Relaxed point defects in GaAl3O6 (R-3)

Each is one defect in a periodic cell, named by the atoms that it adds and removes. Nearby atoms may have rearranged, and its site needn't be the most stable one. Unless it was free, the lattice is the bulk crystal's, which may come from another functional.

One interstitial As atom (Al24AsGa8O48, charge -3), loosely relaxed in r2SCAN:
81
Lattice="-9.632 0 0 -4.816 -8.3415 0 -4.816 -2.7805 8.7443" pbc="T T T"
O -10.459 -8.273 0.122
Al -9.644 -2.773 0.24
Al -4.755 -2.75 0.198
Al -7.112 -6.895 0.266
Al -11.933 -7.008 0.355
O -11.064 -5.481 0.939
O -8.675 -6.611 1.031
O -6.456 -8.423 1.115
O -13.706 -6.649 1.131
O -6.224 -5.506 1.11
O -8.853 -4.201 1.073
O -4.107 -4.208 1.113
O -11.271 -2.62 1.111
O -6.366 -2.508 1.109
O -3.749 -1.466 1.116
O -8.853 -1.63 1.228
O -12.158 -8.427 1.429
Ga -9.461 -8.265 1.674
Ga -14.272 -8.337 1.903
Ga -12.027 -4.17 1.929
Ga -7.111 -4.028 1.921
Al -9.411 -5.268 2.41
Al -4.84 -5.536 2.484
Al -2.332 -1.392 2.513
Al -7.226 -1.312 2.69
As -10.482 -6.995 3.19
O -8.006 -8.387 3.338
O -5.558 -7.005 3.33
O -7.842 -5.374 3.326
O -10.514 -4.051 3.316
O -5.689 -4.137 3.343
O -12.893 -5.37 3.392
O -7.938 -2.856 3.388
O -3.128 -2.854 3.368
O -10.4 -1.315 3.431
O -5.598 -1.419 3.473
O -13.099 -8.399 3.58
Al -7.231 -6.943 4.147
Al -4.781 -2.804 4.216
Al -12.324 -6.921 4.33
Al -9.614 -2.756 4.283
Al -12.027 -4.131 4.634
Al -7.196 -4.149 4.648
Al -14.539 -8.385 4.68
Al -9.629 -8.432 4.697
O -16.166 -8.179 5.431
O -8.866 -4.102 5.436
O -13.698 -9.868 5.525
O -8.84 -9.843 5.518
O -8.675 -6.938 5.512
O -11.354 -5.647 5.483
O -6.442 -5.61 5.483
O -13.692 -4.052 5.502
O -11.136 -2.779 5.53
O -6.302 -2.789 5.55
O -11.318 -8.275 5.605
O -13.642 -6.931 5.553
Al -9.623 -5.557 6.246
Al -16.823 -9.671 6.347
Al -12.068 -9.74 6.357
Al -14.449 -5.507 6.357
Ga -7.2 -6.933 6.887
Ga -4.777 -2.745 6.919
Ga -11.982 -6.9 6.955
Ga -9.702 -2.742 7.104
O -15.353 -9.349 7.397
O -10.376 -4.524 7.54
O -10.538 -9.663 7.745
O -12.752 -8.457 7.677
O -7.989 -8.477 7.679
O -10.25 -6.87 7.702
O -15.093 -6.748 7.689
O -8.11 -5.481 7.701
O -12.959 -5.447 7.723
O -5.555 -4.292 7.7
O -12.683 -2.619 7.704
O -7.851 -2.646 7.716
Al -14.402 -8.298 8.481
Al -9.562 -8.307 8.567
Al -7.17 -4.142 8.571
Al -11.941 -4.049 8.662

One interstitial As atom (Al24AsGa8O48, charge -1), loosely relaxed in r2SCAN:
81
Lattice="-9.632 0 0 -4.816 -8.3415 0 -4.816 -2.7805 8.7443" pbc="T T T"
O -9.177 -7.191 0.072
Al -7.083 -7.024 0.074
Al -12.073 -6.921 0.182
Al -4.806 -2.841 0.219
Al -9.603 -2.822 0.265
O -6.379 -8.592 0.984
O -6.203 -5.562 1.045
O -11.516 -8.469 1.07
O -13.674 -6.782 1.103
O -11.084 -5.628 1.096
O -8.939 -4.332 1.091
O -4.114 -4.297 1.093
O -11.225 -2.677 1.098
O -6.445 -2.613 1.113
O -3.769 -1.631 1.07
O -8.68 -1.497 1.132
Ga -9.844 -8.764 1.731
As -8.462 -7.131 1.85
Ga -14.417 -8.337 1.914
Ga -12.049 -4.169 1.907
Ga -7.236 -4.206 1.938
Al -4.817 -5.543 2.461
Al -7.333 -1.421 2.508
Al -2.376 -1.374 2.495
Al -9.78 -5.512 2.664
O -12.974 -8.336 3.345
O -5.556 -7.004 3.323
O -12.81 -5.429 3.335
O -5.708 -4.147 3.297
O -3.169 -2.841 3.312
O -5.63 -1.297 3.313
O -10.584 -4.102 3.374
O -8.01 -2.85 3.369
O -10.372 -1.274 3.351
O -7.947 -5.34 3.491
O -7.975 -8.352 3.578
O -10.494 -6.92 3.563
Al -12.11 -6.916 4.224
Al -4.819 -2.763 4.154
Al -7.157 -6.868 4.292
Al -9.661 -2.747 4.275
Al -14.462 -8.319 4.618
Al -9.641 -8.241 4.585
Al -12.057 -4.126 4.633
Al -7.234 -4.117 4.662
O -8.917 -9.797 5.43
O -11.175 -2.738 5.437
O -6.28 -2.734 5.399
O -13.709 -9.785 5.504
O -16.075 -8.16 5.499
O -11.297 -8.237 5.467
O -13.55 -6.916 5.453
O -8.716 -6.882 5.503
O -6.439 -5.596 5.499
O -13.71 -4.062 5.45
O -8.907 -4.007 5.508
O -11.325 -5.564 5.559
Al -16.9 -9.7 6.208
Al -12.015 -9.711 6.245
Al -14.43 -5.54 6.319
Al -9.625 -5.482 6.309
Ga -4.818 -2.788 6.842
Ga -7.233 -6.955 6.903
Ga -11.996 -6.923 6.87
Ga -9.575 -2.641 7.076
O -15.64 -9.563 7.486
O -7.662 -2.778 7.5
O -10.516 -9.645 7.632
O -12.733 -8.457 7.629
O -8.063 -8.466 7.675
O -15.122 -6.821 7.678
O -10.288 -6.795 7.679
O -12.986 -5.521 7.696
O -8.169 -5.507 7.662
O -5.517 -4.377 7.659
O -10.37 -4.267 7.748
O -12.773 -2.684 7.678
Al -14.488 -8.331 8.435
Al -9.631 -8.31 8.535
Al -12.075 -4.171 8.525
Al -7.144 -4.236 8.499

One interstitial As atom (Al24AsGa8O48, charge +1), loosely relaxed in r2SCAN:
81
Lattice="-9.632 0 0 -4.816 -8.3415 0 -4.816 -2.7805 8.7443" pbc="T T T"
Al -11.938 -6.912 0.175
Al -7.281 -6.896 0.177
Al -9.624 -2.869 0.177
Al -4.797 -2.778 0.223
As -14.427 -8.338 0.532
O -6.745 -8.445 0.991
O -13.549 -6.6 0.99
O -8.547 -1.632 0.991
O -11.367 -8.455 1.068
O -8.875 -6.781 1.066
O -11.044 -5.589 1.065
O -6.231 -5.629 1.066
O -8.923 -4.308 1.065
O -4.116 -4.236 1.075
O -11.248 -2.592 1.066
O -6.402 -2.641 1.075
O -3.88 -1.457 1.075
Ga -9.624 -8.335 1.881
Ga -12.013 -4.163 1.881
Ga -7.205 -4.179 1.88
Al -4.789 -5.498 2.436
Al -7.161 -1.425 2.437
Al -2.449 -1.411 2.436
Al -9.614 -5.56 2.451
Ga -14.436 -8.341 2.628
O -8.101 -8.338 3.299
O -10.348 -7.041 3.29
O -12.776 -5.477 3.299
O -7.965 -5.454 3.29
O -10.527 -4.185 3.289
O -5.718 -4.158 3.292
O -7.962 -2.863 3.298
O -3.144 -2.888 3.292
O -5.533 -1.291 3.292
O -5.553 -6.89 3.447
O -10.491 -1.38 3.447
O -12.804 -8.409 3.453
Al -4.799 -2.778 4.119
Al -11.973 -6.923 4.169
Al -7.251 -6.92 4.169
Al -9.617 -2.835 4.169
Al -9.612 -8.342 4.581
Al -12.025 -4.169 4.581
Al -7.206 -4.166 4.581
Al -14.424 -8.341 5.051
O -8.86 -9.834 5.414
O -11.261 -8.227 5.449
O -8.716 -6.943 5.423
O -11.261 -5.645 5.423
O -13.695 -4.073 5.414
O -8.866 -4.088 5.423
O -11.104 -2.8 5.45
O -6.29 -2.768 5.414
O -13.661 -9.861 5.481
O -16.126 -8.244 5.479
O -13.499 -6.913 5.481
O -6.481 -5.649 5.451
Al -16.856 -9.756 6.264
Al -11.988 -9.735 6.267
Al -9.613 -5.559 6.261
Al -14.442 -5.529 6.267
Ga -4.798 -2.777 6.787
Ga -11.999 -6.948 6.855
Ga -7.218 -6.932 6.853
Ga -9.623 -2.798 6.855
O -15.359 -9.661 7.643
O -10.606 -9.576 7.583
O -12.819 -8.486 7.643
O -7.96 -8.503 7.598
O -15.108 -6.872 7.643
O -10.287 -6.811 7.648
O -12.986 -5.518 7.599
O -8.19 -5.516 7.648
O -5.634 -4.412 7.588
O -10.36 -4.35 7.649
O -12.597 -2.688 7.583
O -7.89 -2.658 7.599
Al -14.429 -8.339 8.523
Al -9.586 -8.272 8.464
Al -11.977 -4.225 8.465
Al -7.277 -4.179 8.464

One interstitial As atom (Al24AsGa8O48, charge +3), loosely relaxed in r2SCAN:
81
Lattice="-9.632 0 0 -4.816 -8.3415 0 -4.816 -2.7805 8.7443" pbc="T T T"
Al -12.041 -7.009 0.238
Al -7.267 -6.998 0.221
Al -9.647 -2.844 0.234
O -6.364 -5.591 0.962
O -4.115 -4.108 1.044
O -11.371 -8.532 1.11
O -6.589 -8.517 1.097
O -13.718 -6.897 1.065
O -8.873 -6.805 1.086
O -11.089 -5.695 1.094
O -9.02 -4.333 1.088
O -6.332 -2.721 1.105
O -11.308 -2.641 1.103
O -8.639 -1.532 1.089
O -3.99 -1.548 1.112
Ga -14.466 -8.489 1.883
Ga -9.647 -8.292 1.882
Ga -11.961 -4.243 1.861
Ga -7.326 -4.247 1.864
Al -4.834 -2.815 2.222
Al -9.637 -5.607 2.472
Al -7.295 -1.396 2.5
Al -2.362 -1.398 2.498
As -4.802 -5.78 2.627
O -12.977 -8.38 3.317
O -8.16 -8.412 3.305
O -10.359 -7.113 3.318
O -12.661 -5.534 3.341
O -7.94 -5.496 3.293
O -10.573 -4.215 3.303
O -7.987 -2.912 3.283
O -3.307 -2.871 3.282
O -10.379 -1.379 3.313
O -5.553 -1.428 3.284
O -5.625 -7.275 3.356
O -5.726 -3.909 3.387
Al -9.644 -2.839 4.147
Al -12.009 -7.054 4.196
Al -7.262 -7.007 4.187
Al -9.616 -8.376 4.615
Al -7.244 -4.177 4.616
Al -4.836 -2.802 4.569
Al -14.458 -8.434 4.664
Al -12.02 -4.249 4.652
O -13.7 -9.904 5.449
O -11.29 -8.336 5.421
O -13.545 -6.996 5.436
O -8.702 -6.991 5.414
O -11.289 -5.739 5.434
O -6.44 -5.683 5.387
O -8.913 -4.114 5.397
O -11.169 -2.814 5.422
O -8.9 -9.832 5.534
O -16.135 -8.308 5.476
O -13.672 -4.138 5.514
O -6.349 -2.834 5.574
Al -9.629 -5.61 6.127
Al -16.857 -9.781 6.323
Al -12.067 -9.765 6.321
Al -14.456 -5.628 6.306
Ga -9.641 -2.812 6.837
Ga -12.059 -7.008 6.86
Ga -7.223 -7.019 6.858
Ga -4.837 -2.822 7.07
O -12.847 -8.561 7.629
O -10.286 -6.907 7.574
O -8.162 -5.503 7.565
O -10.447 -4.371 7.592
O -15.431 -9.741 7.674
O -10.634 -9.723 7.702
O -8.015 -8.529 7.727
O -15.144 -6.881 7.669
O -12.986 -5.58 7.704
O -5.578 -4.402 7.71
O -12.719 -2.711 7.702
O -7.95 -2.733 7.715
Al -14.469 -8.393 8.497
Al -9.681 -8.379 8.524
Al -12.044 -4.214 8.509
Al -7.219 -4.22 8.508
Al -9.624 -5.592 8.62

One interstitial As atom (Al24AsGa8O48, charge +5), loosely relaxed in r2SCAN:
81
Lattice="-9.632 0 0 -4.816 -8.3415 0 -4.816 -2.7805 8.7443" pbc="T T T"
Al -12.002 -7.006 0.238
Al -7.252 -7.025 0.236
Al -9.645 -2.839 0.225
O -11.362 -8.543 1.127
O -6.573 -8.51 1.116
O -13.734 -6.798 1.125
O -8.846 -6.797 1.101
O -11.081 -5.702 1.111
O -6.211 -5.605 1.143
O -9.03 -4.33 1.098
O -4.13 -4.234 1.143
O -6.315 -2.762 1.11
O -11.305 -2.627 1.119
O -3.997 -1.578 1.102
O -8.632 -1.537 1.106
Ga -14.453 -8.487 1.888
Ga -9.633 -8.287 1.873
Ga -11.912 -4.226 1.852
Ga -7.377 -4.22 1.887
Al -4.809 -2.798 2.215
As -4.826 -5.684 2.433
Al -9.652 -5.625 2.484
Al -7.293 -1.396 2.514
Al -2.353 -1.384 2.513
O -12.876 -5.534 3.246
O -5.579 -4.199 3.241
O -12.998 -8.375 3.31
O -8.172 -8.404 3.297
O -10.393 -7.135 3.312
O -5.583 -7.031 3.267
O -7.969 -5.483 3.309
O -10.617 -4.225 3.318
O -7.938 -2.938 3.31
O -3.301 -2.867 3.29
O -5.563 -1.533 3.305
O -10.371 -1.314 3.331
Al -12.049 -7.055 4.183
Al -7.268 -6.982 4.179
Al -9.649 -2.822 4.164
Al -9.625 -8.369 4.632
Al -4.801 -2.804 4.568
Al -14.435 -8.425 4.679
Al -12.029 -4.203 4.67
Al -7.301 -4.218 4.674
O -16.123 -8.271 5.42
O -11.304 -8.345 5.421
O -13.553 -6.996 5.438
O -8.718 -6.981 5.415
O -11.335 -5.738 5.377
O -6.459 -5.678 5.409
O -8.95 -4.113 5.413
O -11.172 -2.784 5.423
O -13.69 -9.901 5.458
O -8.902 -9.826 5.547
O -13.67 -4.134 5.516
O -6.335 -2.875 5.52
Al -9.675 -5.614 6.111
Al -12.056 -9.791 6.314
Al -16.844 -9.747 6.311
Al -14.461 -5.627 6.31
Ga -12.084 -7.012 6.845
Ga -7.212 -6.992 6.842
Ga -9.641 -2.811 6.853
Ga -4.821 -2.844 7.065
O -10.307 -6.918 7.579
O -8.178 -5.533 7.608
O -10.475 -4.376 7.571
O -15.417 -9.729 7.672
O -10.627 -9.741 7.719
O -12.79 -8.554 7.697
O -7.981 -8.524 7.71
O -15.14 -6.884 7.671
O -12.988 -5.577 7.703
O -5.584 -4.404 7.711
O -12.73 -2.686 7.745
O -7.935 -2.739 7.711
Al -9.643 -8.396 8.392
Al -14.451 -8.388 8.501
Al -12.057 -4.209 8.509
Al -7.224 -4.231 8.509
Al -9.667 -5.584 8.606

One interstitial As atom (Al24AsGa8O48, charge -2, atomic moments summing to 0.7 μB), loosely relaxed in r2SCAN:
81
Lattice="-9.632 0 0 -4.816 -8.3415 0 -4.816 -2.7805 8.7443" pbc="T T T"
O -10.501 -8.352 0.108
Al -4.742 -2.771 0.187
Al -11.928 -6.994 0.342
Al -7.133 -6.891 0.261
Al -9.577 -2.691 0.263
O -8.714 -6.604 1.019
O -11.043 -5.467 0.962
O -6.483 -8.416 1.124
O -13.724 -6.694 1.115
O -6.23 -5.511 1.109
O -4.103 -4.23 1.115
O -8.831 -4.144 1.071
O -11.205 -2.584 1.133
O -6.352 -2.485 1.099
O -3.743 -1.487 1.115
O -8.652 -1.421 1.143
Ga -9.476 -8.293 1.673
O -11.897 -8.129 1.743
Ga -12.022 -4.147 1.923
Ga -7.095 -4.019 1.92
Ga -14.36 -8.297 1.978
Al -9.434 -5.255 2.352
Al -4.833 -5.536 2.478
Al -2.351 -1.399 2.517
Al -7.234 -1.289 2.672
As -10.492 -6.989 3.17
O -8.038 -8.392 3.337
O -5.574 -7.002 3.332
O -7.882 -5.387 3.312
O -10.518 -4.06 3.311
O -5.701 -4.15 3.342
O -12.89 -5.397 3.39
O -3.133 -2.869 3.363
O -7.95 -2.842 3.364
O -10.4 -1.312 3.407
O -5.588 -1.421 3.455
O -13.136 -8.418 3.623
Al -7.247 -6.943 4.143
Al -4.79 -2.824 4.218
Al -9.618 -2.764 4.274
Al -12.344 -6.941 4.36
Al -7.211 -4.156 4.639
Al -12.031 -4.146 4.63
Al -9.642 -8.481 4.673
Al -14.552 -8.402 4.73
O -16.188 -8.193 5.436
O -8.873 -4.106 5.429
O -13.719 -9.89 5.549
O -8.845 -9.863 5.522
O -8.723 -6.957 5.452
O -11.362 -5.669 5.474
O -6.466 -5.624 5.481
O -13.695 -4.067 5.502
O -11.144 -2.783 5.528
O -6.309 -2.798 5.539
O -11.324 -8.288 5.588
O -13.657 -6.946 5.577
Al -9.625 -5.578 6.219
Al -12.069 -9.755 6.359
Al -16.832 -9.684 6.355
Al -14.467 -5.512 6.358
Ga -7.194 -6.944 6.891
Ga -4.774 -2.744 6.925
Ga -11.974 -6.918 6.96
Ga -9.698 -2.757 7.086
O -15.372 -9.361 7.431
O -10.371 -4.558 7.501
O -10.555 -9.672 7.731
O -12.759 -8.459 7.677
O -7.993 -8.482 7.682
O -10.244 -6.887 7.702
O -15.092 -6.724 7.705
O -12.946 -5.45 7.713
O -8.102 -5.496 7.696
O -5.539 -4.282 7.715
O -7.861 -2.657 7.726
O -12.68 -2.63 7.742
Al -14.409 -8.268 8.459
Al -11.89 -4.111 8.542
Al -9.574 -8.332 8.561
Al -7.165 -4.149 8.569

One interstitial As atom (Al24AsGa8O48, atomic moments summing to 0.7 μB), loosely relaxed in r2SCAN:
81
Lattice="-9.632 0 0 -4.816 -8.3415 0 -4.816 -2.7805 8.7443" pbc="T T T"
Al -11.993 -6.931 0.236
Al -7.27 -6.888 0.188
Al -9.629 -2.892 0.179
Al -4.794 -2.792 0.214
As -9.777 -0.402 0.464
O -6.821 -8.424 1.018
O -8.419 -1.734 1.043
O -11.346 -8.464 1.084
O -8.879 -6.779 1.07
O -11.039 -5.595 1.087
O -6.236 -5.615 1.088
O -8.926 -4.323 1.064
O -4.117 -4.205 1.096
O -6.348 -2.665 1.093
O -11.27 -2.616 1.059
O -3.889 -1.469 1.059
O -13.507 -6.527 1.174
Ga -9.599 -8.345 1.88
Ga -12.016 -4.162 1.892
Ga -7.212 -4.168 1.883
Ga -14.208 -8.033 2.386
Al -9.617 -5.555 2.449
Al -7.134 -1.437 2.443
Al -4.769 -5.416 2.458
Al -2.361 -1.365 2.454
O -8.101 -8.334 3.306
O -10.342 -7.028 3.307
O -7.967 -5.452 3.278
O -10.508 -4.154 3.292
O -5.708 -4.129 3.318
O -7.938 -2.869 3.315
O -3.112 -2.842 3.307
O -5.517 -1.281 3.306
O -12.767 -8.382 3.427
O -5.53 -6.885 3.421
O -12.758 -5.43 3.351
O -10.368 -1.239 3.41
Al -9.604 -2.775 4.146
Al -4.776 -2.756 4.148
Al -11.961 -6.909 4.2
Al -7.249 -6.921 4.153
Al -9.61 -8.34 4.593
Al -7.207 -4.159 4.59
Al -12.012 -4.145 4.59
Al -14.474 -8.381 4.828
O -8.863 -9.826 5.444
O -8.726 -6.949 5.432
O -6.502 -5.695 5.38
O -11.267 -5.636 5.443
O -13.689 -4.067 5.418
O -8.87 -4.086 5.424
O -11.098 -2.77 5.438
O -6.294 -2.744 5.409
O -13.662 -9.84 5.467
O -16.136 -8.255 5.481
O -11.262 -8.221 5.459
O -13.526 -6.957 5.452
Al -14.468 -5.56 6.217
Al -16.858 -9.755 6.304
Al -12.003 -9.725 6.275
Al -9.617 -5.565 6.27
Ga -7.221 -6.958 6.848
Ga -9.632 -2.786 6.838
Ga -4.821 -2.797 6.823
Ga -12.027 -6.953 6.866
O -5.798 -4.5 7.38
O -10.624 -9.587 7.618
O -13.022 -5.505 7.592
O -8.218 -5.549 7.637
O -10.365 -4.354 7.638
O -12.595 -2.692 7.607
O -7.909 -2.655 7.596
O -15.382 -9.677 7.663
O -12.827 -8.49 7.656
O -7.982 -8.516 7.657
O -15.124 -6.9 7.654
O -10.309 -6.838 7.667
Al -7.317 -4.198 8.442
Al -14.45 -8.363 8.521
Al -9.604 -8.315 8.531
Al -11.962 -4.225 8.475

One interstitial As atom (Al24AsGa8O48, charge +2, atomic moments summing to 0.7 μB), loosely relaxed in r2SCAN:
81
Lattice="-9.632 0 0 -4.816 -8.3415 0 -4.816 -2.7805 8.7443" pbc="T T T"
Al -12.05 -7.015 0.229
Al -7.261 -6.988 0.226
Al -9.649 -2.834 0.235
O -13.682 -6.935 0.973
O -6.395 -5.589 0.953
O -4.128 -4.088 1.033
O -11.366 -8.533 1.1
O -6.601 -8.532 1.078
O -8.873 -6.806 1.084
O -11.073 -5.696 1.073
O -9.014 -4.327 1.079
O -11.322 -2.661 1.091
O -6.341 -2.708 1.092
O -8.654 -1.509 1.082
O -3.998 -1.544 1.095
Ga -11.999 -4.277 1.84
Ga -7.305 -4.267 1.847
Ga -14.462 -8.374 1.852
Ga -9.648 -8.295 1.878
Al -4.831 -2.806 2.205
Al -9.637 -5.596 2.461
Al -7.318 -1.39 2.485
Al -2.337 -1.399 2.49
As -4.819 -5.698 3.124
O -12.974 -8.367 3.318
O -8.175 -8.432 3.301
O -5.709 -7.392 3.328
O -10.348 -7.109 3.315
O -12.546 -5.508 3.325
O -7.941 -5.496 3.301
O -10.546 -4.205 3.296
O -7.991 -2.911 3.276
O -3.315 -2.863 3.275
O -10.366 -1.416 3.301
O -5.562 -1.41 3.276
O -5.761 -3.843 3.362
Al -9.637 -2.843 4.133
Al -11.993 -7.054 4.195
Al -7.277 -7.033 4.181
Al -14.477 -8.456 4.634
Al -9.621 -8.383 4.608
Al -11.988 -4.251 4.646
Al -7.259 -4.17 4.613
Al -4.832 -2.788 4.566
O -13.697 -9.909 5.44
O -11.288 -8.338 5.415
O -13.54 -7.013 5.431
O -8.708 -7.001 5.404
O -11.277 -5.745 5.449
O -6.471 -5.685 5.402
O -8.916 -4.118 5.397
O -11.162 -2.814 5.418
O -8.902 -9.829 5.533
O -16.141 -8.322 5.49
O -13.663 -4.135 5.494
O -6.348 -2.832 5.572
Al -9.618 -5.622 6.138
Al -16.861 -9.787 6.329
Al -12.067 -9.762 6.325
Al -14.454 -5.629 6.283
Ga -9.642 -2.814 6.83
Ga -12.041 -7.017 6.876
Ga -7.226 -7.03 6.866
Ga -4.836 -2.798 7.096
O -12.861 -8.565 7.613
O -10.279 -6.923 7.584
O -8.161 -5.499 7.552
O -10.444 -4.374 7.586
O -15.425 -9.745 7.668
O -10.642 -9.71 7.703
O -8.01 -8.524 7.724
O -15.14 -6.875 7.661
O -12.986 -5.581 7.697
O -5.578 -4.398 7.698
O -12.695 -2.732 7.657
O -7.952 -2.732 7.705
Al -14.47 -8.391 8.492
Al -12.044 -4.217 8.508
Al -7.223 -4.219 8.505
Al -9.624 -5.602 8.61
Al -9.666 -8.391 8.665

One interstitial As atom (Al24AsGa8O48, charge +4, atomic moments summing to 0.9 μB), loosely relaxed in r2SCAN:
81
Lattice="-9.632 0 0 -4.816 -8.3415 0 -4.816 -2.7805 8.7443" pbc="T T T"
Al -12.022 -7.006 0.238
Al -7.258 -7.009 0.232
Al -9.644 -2.842 0.226
O -11.367 -8.536 1.118
O -6.58 -8.513 1.106
O -13.725 -6.852 1.105
O -8.862 -6.801 1.094
O -11.087 -5.697 1.102
O -6.292 -5.609 1.059
O -9.024 -4.331 1.092
O -4.115 -4.141 1.066
O -6.325 -2.739 1.108
O -11.302 -2.63 1.107
O -3.991 -1.557 1.109
O -8.633 -1.538 1.095
Ga -11.94 -4.228 1.85
Ga -14.459 -8.502 1.883
Ga -9.641 -8.291 1.877
Ga -7.35 -4.232 1.876
Al -4.821 -2.81 2.216
As -4.809 -5.758 2.541
Al -9.647 -5.615 2.477
Al -7.29 -1.397 2.504
Al -2.362 -1.392 2.503
O -12.987 -8.38 3.313
O -8.166 -8.408 3.302
O -5.608 -7.166 3.318
O -10.377 -7.125 3.314
O -12.758 -5.538 3.303
O -7.956 -5.491 3.301
O -10.598 -4.219 3.308
O -5.663 -4.037 3.34
O -7.964 -2.923 3.295
O -3.304 -2.872 3.283
O -5.556 -1.48 3.295
O -10.378 -1.346 3.322
Al -12.026 -7.059 4.192
Al -7.273 -6.995 4.189
Al -9.647 -2.832 4.155
Al -9.621 -8.379 4.623
Al -7.265 -4.196 4.637
Al -4.824 -2.811 4.567
Al -14.449 -8.427 4.668
Al -12.027 -4.23 4.656
O -16.132 -8.292 5.449
O -11.297 -8.341 5.421
O -13.55 -6.998 5.437
O -8.712 -6.99 5.416
O -11.309 -5.739 5.406
O -6.452 -5.683 5.398
O -8.928 -4.112 5.401
O -11.171 -2.803 5.422
O -13.697 -9.899 5.455
O -8.901 -9.835 5.539
O -13.67 -4.138 5.516
O -6.345 -2.85 5.551
Al -9.648 -5.61 6.119
Al -16.852 -9.769 6.317
Al -12.064 -9.776 6.32
Al -14.459 -5.626 6.306
Ga -9.641 -2.811 6.844
Ga -12.071 -7.007 6.851
Ga -7.219 -7.008 6.853
Ga -4.831 -2.827 7.064
O -10.3 -6.909 7.576
O -8.168 -5.511 7.577
O -10.458 -4.373 7.582
O -15.425 -9.733 7.672
O -10.627 -9.726 7.715
O -12.816 -8.555 7.666
O -8.002 -8.527 7.723
O -15.142 -6.882 7.669
O -12.987 -5.578 7.702
O -5.579 -4.401 7.707
O -12.726 -2.698 7.724
O -7.942 -2.733 7.713
Al -14.46 -8.391 8.499
Al -9.664 -8.376 8.469
Al -12.048 -4.212 8.507
Al -7.22 -4.223 8.505
Al -9.638 -5.588 8.614
